Relaxed point defects in CuYO2 (R-3m)

Each is one defect in a periodic cell, named by the atoms that it adds and removes. Nearby atoms may have rearranged, and its site needn't be the most stable one. Unless it was free, the lattice is the bulk crystal's, which may come from another functional.

O in place of one Cu atom (Cu15O33Y16, charge -1), loosely relaxed in r2SCAN:
64
Lattice="7.0656 -4.0793 -5.6671 0 8.1586 -5.6671 7.0656 4.0793 5.6671" pbc="T T T"
O 7.065 3.016 -10.219
O 7.063 4.358 -9.593
Y 7.066 0.022 -8.495
Y 7.065 6.177 -8.374
O 7.067 2.102 -7.533
O 5.28 5.073 -7.487
O 8.849 5.073 -7.487
Cu 3.561 2.134 -5.704
Cu 7.067 2.101 -5.722
Cu 10.573 2.133 -5.7
Cu 5.255 5.058 -5.674
Cu 8.876 5.058 -5.674
Cu 5.301 -0.995 -5.645
Cu 8.831 -0.994 -5.645
O 3.535 2.088 -3.886
O 7.065 2.074 -3.908
O 10.599 2.084 -3.881
O 1.818 5.001 -3.853
O 12.313 5 -3.855
O 5.283 5.096 -3.858
O 8.844 5.096 -3.858
O 3.546 8.19 -3.91
O 7.064 8.201 -3.857
O 10.583 8.188 -3.91
O 5.323 -1.014 -3.832
O 8.803 -1.015 -3.833
Y 1.726 7.143 -3.022
Y 12.406 7.14 -3.023
Y 5.288 1.053 -2.903
Y 8.844 1.051 -2.903
Y 7.065 4.1 -2.854
Y 5.292 7.16 -2.867
Y 8.838 7.159 -2.869
Y 3.538 -2.034 -2.831
Y 10.589 -2.035 -2.831
Y 3.532 4.087 -2.77
Y 10.6 4.085 -2.772
O 3.552 0.029 -1.856
O 10.586 0.029 -1.857
O 3.494 6.18 -1.853
O 10.639 6.179 -1.857
O 7.065 0.076 -1.815
O 12.376 3.049 -1.787
O 1.757 3.051 -1.785
O 5.332 3.053 -1.814
O 8.799 3.052 -1.815
O 7.066 6.141 -1.845
O 5.279 9.173 -1.811
O 8.854 9.169 -1.81
Cu 10.52 0.049 -0.05
Cu 3.616 0.051 -0.05
Cu 7.065 0.093 0.001
Cu 5.306 3.01 -0.001
Cu 8.826 3.01 -0.004
Cu 7.067 6.205 -0.034
Cu 5.238 9.056 -0.002
Cu 8.894 9.054 -0.001
O 5.278 3.033 1.806
O 8.854 3.032 1.802
O 7.066 6.19 1.774
Y 5.348 5.093 2.826
Y 8.792 5.095 2.822
Y 7.068 2.113 2.932
O 7.074 4.134 3.73

O in place of one Cu atom (Cu15O33Y16, charge -3), loosely relaxed in r2SCAN:
64
Lattice="7.0656 -4.0793 -5.6671 0 8.1586 -5.6671 7.0656 4.0793 5.6671" pbc="T T T"
O 7.069 4.147 -9.326
Y 5.326 3.133 -8.463
Y 8.808 3.133 -8.454
Y 7.07 6.127 -8.441
O 7.064 1.926 -7.593
O 5.214 5.219 -7.495
O 8.925 5.222 -7.488
Cu 5.504 -0.83 -5.751
Cu 8.625 -0.837 -5.758
Cu 7.059 1.839 -5.77
Cu 2.141 5.144 -5.665
Cu 11.996 5.128 -5.667
Cu 4.985 5.202 -5.674
Cu 9.147 5.205 -5.667
Cu 3.575 8.015 -5.743
Cu 10.546 8.024 -5.749
Cu 3.513 2.212 -5.565
Cu 10.635 2.22 -5.568
O 5.406 -0.922 -3.926
O 8.725 -0.924 -3.933
O 7.061 2.029 -3.943
O 5.238 5.134 -3.853
O 3.495 8.138 -3.941
O 10.632 8.134 -3.947
O 3.545 2.119 -3.756
O 10.582 2.121 -3.76
O 8.888 5.136 -3.848
O 2.035 5.243 -3.816
O 12.099 5.241 -3.818
O 7.067 8.332 -3.701
Y 7.064 4.126 -2.979
Y 5.277 7.206 -2.856
Y 5.309 1.064 -2.811
Y 8.821 1.061 -2.823
Y 8.854 7.205 -2.847
Y 3.524 4.134 -2.656
Y 10.609 4.136 -2.658
Y 7.069 10.164 -2.106
O 3.554 -0.01 -1.884
O 10.573 -0.008 -1.891
O 1.659 3.143 -1.902
O 12.469 3.149 -1.894
O 7.061 6.109 -1.916
O 5.019 9.19 -1.856
O 9.118 9.192 -1.854
O 5.41 3.097 -1.775
O 8.724 3.09 -1.787
O 7.071 0.089 -1.703
O 3.586 6.223 -1.706
O 10.554 6.224 -1.704
Cu 7.056 6.014 -0.104
Cu 8.627 3.08 0.042
O 7.069 9.067 -0.02
Cu 7.073 0.217 0.131
Cu 5.51 3.085 0.054
O 7.063 6.089 1.707
O 5.379 3.091 1.863
O 8.753 3.095 1.851
Y 7.067 8.333 2.155
Y 3.53 2.094 2.601
Y 10.597 2.094 2.599
Y 5.379 5.117 2.905
Y 8.748 5.108 2.901
O 7.064 4.175 3.946

O in place of one Cu atom (Cu15O33Y16, charge -2, atomic moments summing to 1 μB), loosely relaxed in r2SCAN:
64
Lattice="7.0656 -4.0793 -5.6671 0 8.1586 -5.6671 7.0656 4.0793 5.6671" pbc="T T T"
O 7.07 4.146 -9.319
Y 5.325 3.133 -8.471
Y 8.811 3.131 -8.464
Y 7.066 6.137 -8.458
O 7.065 1.94 -7.576
O 5.208 5.216 -7.483
O 8.931 5.219 -7.481
Cu 5.494 -0.832 -5.75
Cu 8.637 -0.838 -5.752
Cu 7.064 1.874 -5.755
Cu 1.987 5.139 -5.668
Cu 12.15 5.136 -5.669
Cu 5.1 5.192 -5.669
Cu 9.034 5.195 -5.668
Cu 3.584 8.07 -5.74
Cu 10.545 8.07 -5.744
Cu 3.517 2.178 -5.574
Cu 10.619 2.179 -5.573
O 5.388 -0.93 -3.93
O 8.741 -0.932 -3.931
O 7.061 2.04 -3.931
O 5.236 5.124 -3.855
O 8.891 5.126 -3.855
O 3.503 8.146 -3.936
O 10.627 8.143 -3.94
O 3.539 2.124 -3.764
O 10.585 2.126 -3.763
O 2.01 5.218 -3.828
O 12.126 5.216 -3.828
O 7.065 8.31 -3.734
Y 7.067 4.117 -2.949
Y 5.283 7.201 -2.86
Y 8.849 7.2 -2.857
Y 5.308 1.06 -2.821
Y 8.819 1.059 -2.825
Y 3.528 4.129 -2.648
Y 10.601 4.132 -2.649
Y 7.066 10.22 -2.278
O 3.547 -0.009 -1.881
O 10.58 -0.007 -1.885
O 1.642 3.154 -1.898
O 12.488 3.161 -1.897
O 7.063 6.116 -1.911
O 5.397 3.093 -1.773
O 8.738 3.089 -1.774
O 5.06 9.198 -1.845
O 9.079 9.201 -1.845
O 7.067 0.081 -1.725
O 3.582 6.219 -1.713
O 10.557 6.22 -1.715
Cu 7.064 6.014 -0.099
O 7.068 9.129 0
Cu 7.068 0.184 0.104
Cu 5.507 3.078 0.052
Cu 8.626 3.074 0.053
O 7.064 6.091 1.71
O 5.405 3.073 1.867
O 8.72 3.07 1.868
Y 7.069 8.291 2.303
Y 3.532 2.099 2.612
Y 10.602 2.097 2.61
Y 5.376 5.119 2.899
Y 8.753 5.117 2.897
O 7.066 4.185 3.927

Y in place of one O atom (Cu16O31Y17, charge +1), loosely relaxed in r2SCAN:
64
Lattice="7.0656 -4.0793 -5.6671 0 8.1586 -5.6671 7.0656 4.0793 5.6671" pbc="T T T"
Y 7.063 0.014 -8.394
Y 3.534 6.137 -8.333
Y 10.597 6.139 -8.338
O 7.065 2.13 -7.487
O 5.431 5.08 -7.517
O 8.71 5.078 -7.517
Cu 7.063 2.151 -5.66
Cu 3.522 2.277 -5.678
Cu 10.609 2.267 -5.679
Cu 2.64 4.667 -5.727
Cu 11.488 4.66 -5.731
Cu 5.137 4.978 -5.667
Cu 8.991 4.982 -5.668
Cu 7.065 8.121 -5.666
Cu 3.55 8.218 -5.542
Cu 10.576 8.218 -5.541
Cu 7.066 -3.575 -5.341
O 1.503 5.241 -4.117
O 12.618 5.239 -4.117
O 7.066 8.073 -3.853
O 5.225 -0.998 -3.81
O 8.906 -0.994 -3.811
O 3.478 1.966 -3.842
O 10.649 1.966 -3.843
O 7.063 2.075 -3.844
O 5.367 5.171 -3.826
O 8.77 5.171 -3.828
O 3.619 8.214 -3.72
O 10.514 8.215 -3.718
Y 3.541 4.075 -3.004
Y 10.594 4.076 -3.003
Y 7.067 -1.934 -2.844
Y 5.276 1.052 -2.821
Y 8.851 1.052 -2.82
Y 7.068 4.109 -2.783
Y 1.829 7.152 -2.791
Y 12.301 7.153 -2.787
Y 1.769 1.003 -2.685
Y 12.363 1.001 -2.686
Y 5.324 7.141 -2.697
Y 8.809 7.143 -2.694
O 3.466 6.038 -1.855
O 10.667 6.036 -1.855
O 7.064 0.043 -1.808
O 1.799 3.123 -1.791
O 5.232 3.108 -1.835
O 8.907 3.108 -1.835
O 12.333 3.118 -1.792
O 3.552 0.028 -1.69
O 10.578 0.029 -1.69
O 7.067 6.12 -1.669
O 5.553 9.3 -1.664
O 8.572 9.302 -1.66
Y 7.062 10.011 -0.094
Cu 1.754 2.985 0.036
Cu 12.376 2.983 0.035
Cu 5.18 3.107 -0.018
Cu 8.955 3.108 -0.017
Cu 7.065 6.095 0.144
O 5.198 3.111 1.806
O 8.937 3.113 1.806
O 7.067 6.081 1.963
Y 7.069 2.072 2.398
O 7.064 3.829 4.021

Y in place of one O atom (Cu16O31Y17, charge +3), loosely relaxed in r2SCAN:
64
Lattice="7.0656 -4.0793 -5.6671 0 8.1586 -5.6671 7.0656 4.0793 5.6671" pbc="T T T"
Y 7.067 -0.008 -8.417
Y 3.529 6.161 -8.439
O 7.066 2.127 -7.536
O 5.338 5.082 -7.47
O 8.796 5.081 -7.476
Cu 7.063 2.125 -5.704
Cu 2.584 4.677 -5.701
Cu 11.548 4.676 -5.701
Cu 5.155 5.045 -5.657
Cu 8.976 5.046 -5.661
Cu 5.401 -1.124 -5.612
Cu 8.73 -1.123 -5.607
Cu 3.481 2.205 -5.639
Cu 10.649 2.205 -5.641
Cu 3.556 8.203 -5.585
Cu 10.573 8.202 -5.586
Cu 7.066 -3.601 -5.258
O 1.607 5.185 -4.082
O 12.525 5.183 -4.082
O 7.062 2.078 -3.887
O 8.859 5.141 -3.852
O 7.065 8.094 -3.877
O 5.272 -1.012 -3.803
O 8.856 -1.008 -3.799
O 10.672 2.048 -3.831
O 3.453 2.051 -3.828
O 5.27 5.141 -3.848
O 3.602 8.203 -3.763
O 10.53 8.201 -3.765
Y 5.282 1.058 -2.851
Y 10.603 -1.995 -2.773
Y 7.065 -1.928 -2.763
Y 8.844 1.06 -2.85
Y 3.527 4.076 -2.824
Y 7.067 4.101 -2.829
Y 10.605 4.077 -2.827
Y 5.329 7.146 -2.763
Y 8.801 7.146 -2.764
Y 1.826 7.157 -2.809
Y 12.305 7.158 -2.807
Y 1.756 0.999 -2.669
Y 12.376 0.999 -2.673
O 7.064 0.075 -1.821
O 1.763 3.099 -1.755
O 5.272 3.105 -1.833
O 8.865 3.106 -1.831
O 12.372 3.098 -1.761
O 3.497 6.124 -1.79
O 10.632 6.124 -1.789
O 3.559 0.02 -1.733
O 10.573 0.023 -1.734
O 7.066 6.118 -1.72
O 5.494 9.262 -1.66
O 8.637 9.261 -1.658
Y 7.066 10.019 -0.124
Cu 7.065 0 -0.02
Cu 5.247 3.129 -0.022
Cu 8.887 3.13 -0.021
Cu 7.065 6.066 0.105
O 5.231 3.134 1.793
O 8.903 3.136 1.795
O 7.068 6.062 1.936
Y 7.067 2.078 2.391
O 7.066 3.77 4.071

Y in place of one O atom (Cu16O31Y17, charge +5), loosely relaxed in r2SCAN:
64
Lattice="7.0656 -4.0793 -5.6671 0 8.1586 -5.6671 7.0656 4.0793 5.6671" pbc="T T T"
Y 7.066 -0.007 -8.468
Y 3.529 6.132 -8.452
Y 10.601 6.136 -8.455
O 7.065 2.125 -7.534
O 5.354 5.057 -7.474
O 8.781 5.058 -7.477
Cu 7.068 -2.945 -5.915
Cu 7.062 2.116 -5.701
Cu 2.605 4.733 -5.673
Cu 11.528 4.73 -5.673
Cu 5.17 5.032 -5.655
Cu 8.963 5.034 -5.658
Cu 5.452 -1.109 -5.622
Cu 8.678 -1.107 -5.62
Cu 3.433 2.204 -5.604
Cu 10.701 2.202 -5.604
Cu 3.566 8.142 -5.591
Cu 10.564 8.142 -5.592
O 1.568 5.292 -4.102
O 12.562 5.29 -4.103
O 7.061 2.055 -3.891
O 5.274 5.125 -3.851
O 8.856 5.126 -3.853
O 7.066 8.104 -3.869
O 5.329 -1.061 -3.819
O 8.796 -1.058 -3.817
O 10.655 2.048 -3.807
O 3.471 2.051 -3.805
O 3.559 8.154 -3.763
O 10.573 8.153 -3.764
Y 5.29 1.053 -2.853
Y 8.836 1.055 -2.852
Y 3.575 4.058 -2.798
Y 7.067 4.086 -2.831
Y 10.556 4.057 -2.801
Y 5.35 7.138 -2.779
Y 8.783 7.138 -2.778
Y 1.807 1.003 -2.736
Y 12.325 1.002 -2.738
Y 7.064 -1.874 -2.618
Y 1.923 7.081 -2.639
Y 12.208 7.081 -2.64
O 7.064 0.092 -1.792
O 1.76 3.118 -1.763
O 5.286 3.078 -1.821
O 8.848 3.079 -1.819
O 12.374 3.116 -1.766
O 3.576 -0.008 -1.745
O 10.555 -0.007 -1.746
O 3.581 6.083 -1.737
O 7.066 6.107 -1.724
O 10.553 6.081 -1.738
O 5.495 9.252 -1.662
O 8.635 9.253 -1.66
Y 7.065 9.978 -0.151
Cu 7.065 0.024 0.002
Cu 5.275 3.106 -0.013
Cu 8.858 3.106 -0.011
Cu 7.063 6.048 0.101
O 5.239 3.118 1.804
O 8.895 3.12 1.806
O 7.066 6.041 1.936
Y 7.067 2.056 2.392
O 7.067 3.764 4.225

Y in place of one O atom (Cu16O31Y17, charge -1), loosely relaxed in r2SCAN:
64
Lattice="7.0656 -4.0793 -5.6671 0 8.1586 -5.6671 7.0656 4.0793 5.6671" pbc="T T T"
Y 7.066 0.035 -8.456
Y 5.198 3.054 -8.326
Y 8.934 3.051 -8.327
Y 3.543 6.111 -8.292
Y 10.587 6.11 -8.292
O 5.478 5.114 -7.558
O 8.654 5.11 -7.562
O 7.066 2.098 -7.449
Cu 3.591 2.582 -5.686
Cu 10.541 2.581 -5.686
Cu 2.506 4.682 -5.727
Cu 11.626 4.682 -5.726
Cu 4.885 4.758 -5.682
Cu 9.245 4.762 -5.685
Cu 7.062 2.136 -5.634
Cu 7.064 8.112 -5.643
Cu 3.537 8.196 -5.499
Cu 10.589 8.195 -5.499
Cu 7.069 -3.357 -5.444
O 1.452 5.355 -4.116
O 12.678 5.358 -4.116
O 5.191 -0.98 -3.835
O 8.939 -0.978 -3.835
O 3.497 1.882 -3.828
O 10.631 1.883 -3.827
O 7.063 2.044 -3.827
O 5.402 5.19 -3.824
O 8.733 5.192 -3.824
O 7.065 8.039 -3.829
O 3.625 8.193 -3.676
O 10.506 8.194 -3.675
Y 3.572 4.048 -3.065
Y 10.561 4.049 -3.065
Y 7.066 -1.929 -2.888
Y 5.263 1.033 -2.805
Y 8.865 1.034 -2.804
Y 7.068 4.113 -2.831
Y 1.784 0.997 -2.714
Y 12.346 0.995 -2.717
Y 5.302 7.098 -2.641
Y 8.828 7.099 -2.641
O 3.472 5.908 -1.872
O 10.66 5.91 -1.873
O 7.065 0.025 -1.788
O 1.78 3.12 -1.824
O 5.247 3.089 -1.843
O 8.891 3.09 -1.84
O 12.355 3.115 -1.827
O 7.066 6.095 -1.654
O 5.609 9.388 -1.683
O 8.523 9.388 -1.682
O 3.54 0.005 -1.649
O 10.589 0.005 -1.649
Y 7.064 10.186 -0.099
Cu 1.723 2.955 0.01
Cu 12.409 2.953 0.008
Cu 5.185 3.079 -0.027
Cu 8.947 3.081 -0.024
Cu 7.063 6.104 0.146
O 5.18 3.091 1.794
O 8.95 3.094 1.797
O 7.066 6.082 1.951
Y 7.065 2.043 2.385
O 7.066 3.867 3.977

Y in place of one O atom (Cu16O31Y17, charge -3), loosely relaxed in r2SCAN:
64
Lattice="7.0656 -4.0793 -5.6671 0 8.1586 -5.6671 7.0656 4.0793 5.6671" pbc="T T T"
Y 5.241 3.081 -8.378
Y 8.892 3.077 -8.381
Y 7.065 -0.002 -8.309
Y 3.574 6.15 -8.327
Y 10.556 6.15 -8.33
O 5.499 5.129 -7.59
O 8.634 5.124 -7.596
O 7.066 2.116 -7.435
Cu 2.547 4.685 -5.765
Cu 11.582 4.68 -5.766
Cu 5.867 -1.365 -5.677
Cu 8.263 -1.367 -5.681
Cu 3.621 2.57 -5.695
Cu 10.51 2.568 -5.695
Cu 4.917 4.758 -5.706
Cu 9.212 4.758 -5.709
Cu 7.065 8.128 -5.663
Cu 7.063 2.144 -5.624
Cu 3.511 8.194 -5.49
Cu 10.615 8.192 -5.488
Cu 7.065 -3.514 -5.385
O 1.469 5.273 -4.09
O 12.658 5.277 -4.089
O 5.13 -0.931 -3.823
O 8.999 -0.929 -3.826
O 3.483 1.882 -3.834
O 10.647 1.885 -3.83
O 7.064 2.067 -3.819
O 5.434 5.221 -3.839
O 8.7 5.223 -3.839
O 7.066 8.057 -3.846
O 3.625 8.211 -3.678
O 10.506 8.212 -3.676
Y 3.547 4.067 -3.089
Y 10.588 4.071 -3.088
Y 7.065 -1.904 -3.026
Y 5.252 1.036 -2.823
Y 8.878 1.036 -2.823
Y 7.068 4.13 -2.815
Y 5.303 7.115 -2.651
Y 1.77 1.046 -2.605
Y 12.36 1.046 -2.603
Y 8.828 7.117 -2.649
O 1.9 3.19 -1.872
O 12.233 3.19 -1.867
O 3.477 5.954 -1.906
O 10.656 5.958 -1.905
O 7.065 0.038 -1.809
O 5.251 3.111 -1.834
O 8.887 3.112 -1.834
O 5.589 9.341 -1.69
O 8.542 9.34 -1.687
O 3.542 0.02 -1.63
O 10.588 0.018 -1.628
O 7.065 6.118 -1.621
Cu 5.229 3.125 -0.014
Cu 8.906 3.126 -0.014
Y 7.063 10.07 -0.036
Cu 7.062 6.096 0.188
O 5.197 3.136 1.81
O 8.937 3.136 1.81
O 7.064 6.067 2.003
Y 7.068 2.072 2.431
O 7.066 3.752 3.997

Y in place of one O atom (Cu16O31Y17, charge +2, atomic moments summing to 0.7 μB), loosely relaxed in r2SCAN:
64
Lattice="7.0656 -4.0793 -5.6671 0 8.1586 -5.6671 7.0656 4.0793 5.6671" pbc="T T T"
Y 7.066 0.008 -8.395
Y 3.532 6.149 -8.375
Y 10.6 6.153 -8.381
O 7.065 2.133 -7.505
O 5.393 5.079 -7.493
O 8.75 5.079 -7.494
Cu 7.062 2.143 -5.675
Cu 3.504 2.223 -5.663
Cu 10.626 2.218 -5.665
Cu 2.632 4.667 -5.717
Cu 11.5 4.664 -5.716
Cu 5.166 5.018 -5.662
Cu 8.964 5.023 -5.663
Cu 7.065 8.134 -5.675
Cu 5.338 -1.104 -5.625
Cu 8.794 -1.102 -5.623
Cu 3.551 8.219 -5.56
Cu 10.575 8.22 -5.56
Cu 7.066 -3.606 -5.307
O 1.541 5.216 -4.113
O 12.582 5.212 -4.11
O 7.063 2.079 -3.859
O 7.066 8.085 -3.863
O 5.245 -1.006 -3.808
O 8.886 -1.002 -3.807
O 3.469 2.001 -3.84
O 10.656 2.001 -3.842
O 5.334 5.159 -3.837
O 8.803 5.158 -3.839
O 3.609 8.213 -3.739
O 10.522 8.213 -3.738
Y 3.536 4.076 -2.934
Y 10.597 4.076 -2.928
Y 7.067 -1.934 -2.811
Y 5.28 1.054 -2.835
Y 8.846 1.055 -2.834
Y 7.068 4.105 -2.795
Y 1.826 7.155 -2.804
Y 12.303 7.157 -2.8
Y 1.761 1.001 -2.678
Y 12.371 1 -2.68
Y 5.325 7.145 -2.73
Y 8.807 7.146 -2.725
O 7.064 0.053 -1.814
O 1.789 3.116 -1.777
O 5.243 3.108 -1.834
O 8.894 3.107 -1.83
O 12.344 3.112 -1.78
O 3.479 6.077 -1.827
O 10.653 6.075 -1.827
O 3.556 0.029 -1.709
O 10.575 0.03 -1.709
O 7.066 6.124 -1.689
O 5.524 9.278 -1.659
O 8.6 9.279 -1.657
Y 7.064 9.993 -0.097
Cu 5.198 3.115 -0.019
Cu 8.936 3.114 -0.015
Cu 7.064 6.088 0.13
O 5.21 3.12 1.801
O 8.924 3.121 1.805
O 7.067 6.08 1.954
Y 7.067 2.08 2.4
O 7.064 3.814 4.034

Y in place of one O atom (Cu16O31Y17, charge +4, atomic moments summing to 0.6 μB), loosely relaxed in r2SCAN:
64
Lattice="7.0656 -4.0793 -5.6671 0 8.1586 -5.6671 7.0656 4.0793 5.6671" pbc="T T T"
Y 7.068 -0.008 -8.438
Y 3.53 6.153 -8.439
Y 10.601 6.156 -8.44
O 7.066 2.13 -7.532
O 5.347 5.074 -7.469
O 8.786 5.073 -7.474
Cu 7.062 2.13 -5.7
Cu 2.584 4.7 -5.69
Cu 11.55 4.698 -5.689
Cu 5.161 5.037 -5.653
Cu 8.97 5.037 -5.657
Cu 7.067 -3.28 -5.623
Cu 5.46 -1.171 -5.615
Cu 8.671 -1.171 -5.612
Cu 3.46 2.209 -5.621
Cu 10.671 2.208 -5.622
Cu 3.551 8.187 -5.583
Cu 10.578 8.187 -5.584
O 1.588 5.244 -4.089
O 12.544 5.241 -4.086
O 7.061 2.066 -3.888
O 7.065 8.096 -3.876
O 5.29 -1.032 -3.808
O 8.837 -1.029 -3.806
O 10.663 2.05 -3.819
O 3.463 2.053 -3.816
O 5.269 5.132 -3.846
O 8.861 5.132 -3.85
O 3.586 8.186 -3.758
O 10.548 8.184 -3.759
Y 5.287 1.057 -2.85
Y 8.84 1.059 -2.849
Y 3.547 4.066 -2.807
Y 7.067 4.09 -2.828
Y 10.584 4.066 -2.81
Y 5.34 7.139 -2.77
Y 8.791 7.139 -2.771
Y 7.064 -1.905 -2.711
Y 1.778 1.007 -2.71
Y 12.353 1.007 -2.713
Y 1.879 7.123 -2.719
Y 12.252 7.123 -2.717
O 7.063 0.07 -1.813
O 1.758 3.101 -1.755
O 5.277 3.093 -1.826
O 8.859 3.094 -1.823
O 12.377 3.1 -1.76
O 3.533 6.106 -1.763
O 10.598 6.106 -1.762
O 3.562 0.013 -1.734
O 10.57 0.015 -1.735
O 7.066 6.111 -1.727
O 5.505 9.261 -1.655
O 8.624 9.261 -1.654
Y 7.065 10.023 -0.127
Cu 7.065 0.002 -0.014
Cu 5.261 3.117 -0.017
Cu 8.872 3.118 -0.014
Cu 7.064 6.061 0.098
O 5.233 3.124 1.799
O 8.901 3.125 1.802
O 7.067 6.058 1.929
Y 7.066 2.066 2.385
O 7.064 3.771 4.114

Y in place of one O atom (Cu16O31Y17, charge -2, atomic moments summing to 0.7 μB), loosely relaxed in r2SCAN:
64
Lattice="7.0656 -4.0793 -5.6671 0 8.1586 -5.6671 7.0656 4.0793 5.6671" pbc="T T T"
Y 7.066 0.018 -8.413
Y 5.221 3.064 -8.344
Y 8.911 3.06 -8.346
Y 3.565 6.13 -8.328
Y 10.565 6.13 -8.329
O 5.488 5.119 -7.575
O 8.645 5.115 -7.58
O 7.066 2.099 -7.44
Cu 2.535 4.691 -5.759
Cu 11.598 4.689 -5.759
Cu 5.716 -1.246 -5.662
Cu 8.413 -1.247 -5.66
Cu 3.605 2.582 -5.682
Cu 10.527 2.581 -5.683
Cu 4.911 4.764 -5.689
Cu 9.219 4.766 -5.692
Cu 7.063 2.129 -5.627
Cu 7.064 8.112 -5.649
Cu 7.066 -3.386 -5.454
Cu 3.528 8.173 -5.497
Cu 10.597 8.171 -5.496
O 1.462 5.321 -4.106
O 12.666 5.323 -4.105
O 5.173 -0.947 -3.827
O 8.957 -0.945 -3.827
O 3.486 1.884 -3.821
O 10.643 1.885 -3.82
O 7.063 2.054 -3.82
O 5.412 5.204 -3.826
O 8.723 5.206 -3.827
O 7.065 8.042 -3.834
O 3.622 8.194 -3.679
O 10.508 8.194 -3.678
Y 3.553 4.058 -3.071
Y 10.581 4.06 -3.071
Y 7.066 -1.92 -2.957
Y 5.259 1.037 -2.808
Y 8.87 1.038 -2.808
Y 7.068 4.121 -2.825
Y 1.777 1.023 -2.651
Y 12.354 1.02 -2.654
Y 5.301 7.109 -2.639
Y 8.829 7.11 -2.638
O 3.473 5.928 -1.881
O 10.66 5.931 -1.881
O 7.065 0.03 -1.794
O 5.246 3.104 -1.837
O 8.893 3.106 -1.835
O 1.819 3.163 -1.844
O 12.316 3.159 -1.848
O 5.599 9.364 -1.689
O 8.532 9.364 -1.687
O 3.542 0.003 -1.642
O 10.587 0.003 -1.641
O 7.065 6.104 -1.638
Y 7.064 10.141 -0.075
Cu 5.218 3.111 -0.02
Cu 8.916 3.113 -0.018
Cu 7.063 6.084 0.166
O 5.187 3.117 1.801
O 8.944 3.119 1.804
O 7.066 6.06 1.975
Y 7.066 2.056 2.405
O 7.066 3.795 3.981

Y in place of one O atom (Cu16O31Y17, charge -4, atomic moments summing to 0.7 μB), loosely relaxed in r2SCAN:
64
Lattice="7.0656 -4.0793 -5.6671 0 8.1586 -5.6671 7.0656 4.0793 5.6671" pbc="T T T"
Y 7.065 0.024 -8.393
Y 3.572 6.143 -8.317
Y 10.558 6.144 -8.32
O 5.513 5.129 -7.579
O 8.619 5.125 -7.583
O 7.065 2.143 -7.45
Cu 2.515 4.658 -5.768
Cu 11.616 4.656 -5.771
Cu 5.624 -1.495 -5.66
Cu 8.497 -1.503 -5.661
Cu 3.594 2.545 -5.678
Cu 10.537 2.546 -5.68
Cu 4.898 4.702 -5.718
Cu 9.231 4.704 -5.721
Cu 7.065 8.083 -5.66
Cu 7.064 2.186 -5.625
Cu 7.062 -3.485 -5.44
O 1.462 5.289 -4.109
O 12.663 5.288 -4.107
O 5.412 5.206 -3.86
O 8.723 5.207 -3.861
O 7.066 8.03 -3.855
O 5.171 -0.892 -3.807
O 8.961 -0.889 -3.806
O 3.496 1.879 -3.796
O 10.635 1.88 -3.796
O 7.065 2.053 -3.811
O 3.639 8.217 -3.69
O 10.491 8.218 -3.684
Y 3.536 4.052 -3.089
Y 10.598 4.054 -3.09
Y 7.066 -1.92 -3.037
Y 7.069 4.128 -2.852
Y 5.223 1.02 -2.72
Y 8.907 1.022 -2.72
Y 5.28 7.129 -2.69
Y 8.852 7.13 -2.687
Y 1.877 7.168 -2.733
Y 12.255 7.171 -2.732
Y 1.769 1 -2.554
Y 12.362 0.996 -2.556
O 3.485 5.93 -1.903
O 10.649 5.932 -1.9
O 7.065 -0.005 -1.794
O 5.249 3.14 -1.834
O 8.89 3.142 -1.83
O 1.83 3.207 -1.848
O 12.303 3.2 -1.848
O 5.606 9.352 -1.697
O 8.526 9.353 -1.694
O 3.536 -0.007 -1.557
O 10.594 -0.008 -1.556
O 7.065 6.112 -1.645
Y 7.063 10.156 -0.09
Cu 5.214 3.163 -0.021
Cu 8.921 3.166 -0.017
Cu 2.459 0.259 0.24
Cu 11.67 0.253 0.239
Cu 7.064 6.087 0.17
O 5.167 3.109 1.791
O 8.965 3.112 1.795
O 7.066 6.077 1.987
Y 7.067 2.063 2.367
O 7.065 3.742 3.825

Y in place of one Cu atom (Cu15O32Y17, charge +2), loosely relaxed in r2SCAN:
64
Lattice="7.0656 -4.0793 -5.6671 0 8.1586 -5.6671 7.0656 4.0793 5.6671" pbc="T T T"
O 7.145 4.24 -9.593
Y 8.819 3.026 -8.468
Y 7.037 6.1 -8.141
O 7.02 2.046 -7.53
O 5.23 4.992 -7.464
O 8.889 5.055 -7.425
Cu 9.113 -0.311 -5.681
Cu 10.513 1.911 -5.66
Cu 7.102 1.964 -5.712
Cu 3.605 2.132 -5.716
Cu 5.172 4.977 -5.652
Cu 5.318 -1.066 -5.596
Cu 1.833 5.001 -5.607
Cu 8.906 5.067 -5.615
O 8.68 -1.19 -4.011
O 7.033 2.004 -3.9
O 10.597 2.027 -3.857
O 3.576 2.072 -3.902
O 12.348 5.016 -3.869
O 3.459 8.137 -3.941
O 10.559 8.158 -3.919
O 5.364 -1.09 -3.79
O 1.767 5.03 -3.789
O 5.238 5.038 -3.846
O 8.842 5.061 -3.811
O 7.06 8.219 -3.804
Y 12.359 7.124 -2.999
Y 8.8 1.002 -2.882
Y 5.291 7.115 -2.899
Y 3.519 10.169 -2.865
Y 5.292 1.009 -2.833
Y 3.533 4.039 -2.768
Y 7.045 4.05 -2.845
Y 10.586 4.067 -2.769
Y 14.106 4.053 -2.829
Y 8.826 7.125 -2.83
Y 10.571 10.153 -2.842
Y 7.062 10.197 -2.667
O 3.438 0.017 -1.881
O 10.541 -0.044 -1.88
O 7.025 6.103 -1.864
O 10.652 6.146 -1.857
O 7.07 0.052 -1.758
O 5.301 3.014 -1.773
O 8.802 2.987 -1.833
O 3.527 6.111 -1.796
O 5.228 9.128 -1.822
O 8.856 9.148 -1.752
O 1.677 2.85 -1.675
O 12.385 2.989 -1.732
Cu 3.49 -0.031 -0.077
Cu 10.48 -0.016 -0.063
Cu 6.996 6.152 -0.06
Y 0.746 1.255 0.006
Cu 8.77 2.904 -0.025
Cu 5.285 3.045 0.041
Cu 5.225 9.065 -0.012
Cu 7.109 0.106 0.056
O 6.996 6.138 1.75
O 8.773 2.952 1.787
O 5.338 3.028 1.861
Y 8.83 5.064 2.466
Y 5.285 5.067 2.812
O 7.178 4.239 3.929
